Relaxed surfaces of Ru2Li2Fe2O9 (Pbcn)

Miller indices refer to the conventional cell with roughly a = 8.7 Å, b = 5.0 Å, c = 13.8 Å. A slab's termination, or an adsorbate's site, needn't be the most stable one. Unless it was free, the lattice is the bulk crystal's, which may come from another functional.

A (111) slab (24 Fe, 24 Li, 108 O and 24 Ru atoms, net moment 4 μB), relaxed in r2SCAN:
180
Lattice="10.014 0 0 2.5092 14.3723 0 0 0 28.9678" pbc="T T F"
O 0.781 4.101 7.304
O 5.786 4.084 7.364
Li 7.451 5.186 7.817
Li 2.352 6.669 7.954
O 9.248 6.207 8.073
O 4.208 6.255 8.089
O 11.123 8.372 8.552
O 3.374 3.394 8.697
O 8.315 3.514 8.657
Ru 9.972 4.457 8.734
O 5.968 8.488 8.686
Ru 4.846 4.512 8.791
Fe 7.467 9.366 9.148
O 6.36 5.796 9.247
Fe 2.448 9.448 9.166
O 1.405 5.779 9.265
O 3.924 10.538 9.302
O 8.848 10.627 9.3
Ru 5.022 7.141 9.637
Ru 10.031 7.097 9.593
Li 7.465 12.172 9.81
Fe 2.408 2.425 9.863
Fe 7.418 2.512 9.877
O 0.618 2.978 9.862
O 5.67 3.156 10.007
O 8.358 8.009 10.044
O 3.324 8.024 10.066
O 5.67 12.74 10.074
O 10.59 12.79 10.059
Li 2.378 13.339 10.174
O 9.297 5.475 10.407
O 4.235 5.529 10.451
O 1.694 0.751 10.565
O 6.671 0.834 10.578
O 11.543 10.153 10.637
O 6.611 10.222 10.655
Li 2.47 6 10.839
Li 7.495 5.963 10.773
Ru 4.872 11.082 10.823
Ru 9.892 11.103 10.838
Fe 10.079 1.781 11.245
Fe 5.086 1.789 11.261
O 3.549 12.464 11.268
O 8.515 12.458 11.305
O 3.367 2.803 11.45
O 5.886 7.622 11.38
O 10.87 7.587 11.399
O 8.385 2.811 11.456
Ru 5.047 13.705 11.673
Ru 9.954 13.75 11.651
O 9.184 0.229 11.799
Fe 2.478 8.726 11.781
Fe 7.486 8.682 11.779
Li 4.995 4.755 11.942
O 4.176 0.309 12.028
O 4.138 9.74 12.048
O 9.104 9.764 12.022
Li 10.01 5.42 12.139
O 1.82 4.942 12.329
O 6.837 4.948 12.314
O 5.662 12.032 12.438
O 10.67 12.093 12.415
Li 7.464 11.491 12.547
O 0.87 2.34 12.832
O 3.332 7.219 12.775
O 8.361 7.207 12.755
Li 2.484 12.461 12.831
O 5.851 2.395 12.87
Fe 4.996 8.19 13.045
Ru 2.523 3.288 13.113
Ru 7.586 3.293 13.123
Fe 10.014 8.269 13.052
O 4.161 14.191 13.332
O 1.633 9.28 13.42
O 6.636 9.356 13.394
O 9.195 14.231 13.403
O 3.952 4.569 13.514
O 8.964 4.606 13.515
Fe 5.005 0.761 13.846
Fe 10.126 0.897 13.942
Ru 2.529 5.899 13.918
Ru 7.496 5.908 13.898
Li 4.978 10.988 13.872
O 8.4 1.896 14.129
O 3.357 1.921 14.231
O 10.84 6.776 14.186
O 5.871 6.854 14.188
Li 9.987 12.05 14.19
O 3.189 11.461 14.275
O 8.197 11.458 14.285
O 1.829 4.222 14.693
O 6.836 4.225 14.683
O 11.675 13.761 14.737
Li 5.045 3.632 14.778
O 9.161 8.828 14.78
O 4.192 8.906 14.782
O 6.633 13.786 14.839
Fe 2.397 0.414 15.026
Fe 7.518 0.549 15.122
Li 10.054 4.695 15.096
Ru 2.489 9.783 15.05
Ru 7.536 9.774 15.07
O 3.385 6.402 15.548
O 6.068 11.077 15.453
O 11.08 11.113 15.454
O 0.858 1.492 15.636
O 5.838 1.451 15.564
O 8.396 6.326 15.574
Ru 7.447 12.39 15.845
Fe 5.018 7.414 15.916
Fe 10.037 7.493 15.922
Ru 2.496 12.395 15.855
Li 2.535 3.222 16.136
O 4.148 13.343 16.136
O 9.181 13.288 16.097
O 1.686 8.463 16.193
O 6.672 8.476 16.213
Li 7.568 4.192 16.42
O 9.371 3.65 16.53
O 4.363 3.589 16.553
O 3.198 10.74 16.639
O 8.195 10.735 16.654
Li 5.022 10.262 16.829
O 8.347 1.001 16.94
O 5.929 5.919 16.946
O 10.895 5.943 16.92
Li 10.037 10.928 17.026
O 3.34 1.081 17.169
Fe 2.541 6.956 17.187
Fe 7.546 7 17.189
Ru 5.078 1.932 17.317
Ru 9.985 1.978 17.295
O 6.648 12.872 17.512
O 11.665 12.88 17.518
O 4.162 8.096 17.568
O 9.146 8.06 17.588
O 1.469 3.218 17.7
O 6.517 3.224 17.662
Fe 4.954 13.902 17.723
Fe 9.947 13.894 17.707
Ru 5.14 4.58 18.13
Ru 10.161 4.6 18.145
Li 2.549 9.682 18.129
Li 7.538 9.72 18.195
O 3.489 5.53 18.331
O 8.422 5.461 18.313
O 5.853 0.476 18.39
O 0.815 0.559 18.403
O 10.797 10.153 18.517
O 5.735 10.207 18.561
Li 2.64 2.343 18.794
O 4.443 2.893 18.909
O 9.363 2.942 18.894
O 1.695 7.658 18.902
O 6.674 7.674 18.924
O 9.363 12.526 18.961
O 4.4 12.705 19.106
Fe 7.614 13.171 19.091
Fe 2.61 13.257 19.105
Li 7.567 3.51 19.157
Ru 10.01 8.542 19.331
Ru 5.001 8.586 19.375
O 1.095 5.144 19.666
O 6.184 5.056 19.668
O 3.613 9.904 19.702
O 8.672 9.886 19.72
Fe 2.57 6.234 19.802
Fe 7.565 6.317 19.82
Ru 5.061 11.226 20.234
Ru 10.186 11.171 20.177
O 9.065 7.195 20.282
O 6.717 12.169 20.311
O 11.658 12.289 20.271
O 3.91 7.31 20.416
O 10.825 9.427 20.878
O 5.785 9.476 20.895
Li 2.666 9.014 21.014
Li 7.581 10.496 21.151
O 9.246 11.598 21.604
O 4.237 11.582 21.664
